Relaxed structures from a DFT study of gaseous ZnMe(iBu); name: isobutyl(methyl)zinc

They can include metastable forms and fragments. An ion may have rearranged or come apart. Learned potentials proposed many of the starting structures.

The neutral form of ZnMe(iBu) (5 C, 12 H and 1 Zn atoms, singlet), relaxed in ωB97X-D3(BJ):
18
pbc="F F F"
Zn -0.476 1.122 1.036
C -0.799 1.182 2.954
H -1.744 1.699 3.19
H 0.01 1.714 3.484
H -0.862 0.167 3.382
C -0.76 -1.383 -1.126
C 0.309 -0.317 -1.383
C 1.639 -0.72 -0.74
C -0.152 1.066 -0.893
H -0.934 -1.51 -0.04
H -0.462 -2.366 -1.526
H -1.722 -1.105 -1.586
H 0.473 -0.273 -2.477
H 2.007 -1.683 -1.13
H 2.417 0.04 -0.92
H 1.528 -0.829 0.356
H -1.075 1.365 -1.424
H 0.604 1.829 -1.156

The cation of ZnMe(iBu) (5 C, 12 H and 1 Zn atoms, charge +1, doublet), relaxed in ωB97X-D3(BJ):
18
pbc="F F F"
Zn -0.458 1.034 0.981
C -0.753 1.053 2.914
H -1.648 1.662 3.105
H 0.139 1.496 3.378
H -0.899 0.013 3.235
C -0.792 -1.345 -1.052
C 0.299 -0.309 -1.342
C 1.63 -0.633 -0.656
C -0.15 1.102 -1.138
H -0.996 -1.418 0.035
H -0.473 -2.346 -1.376
H -1.737 -1.105 -1.563
H 0.481 -0.314 -2.447
H 2.001 -1.618 -0.974
H 2.405 0.115 -0.884
H 1.511 -0.685 0.445
H -1.159 1.39 -1.47
H 0.599 1.908 -1.193
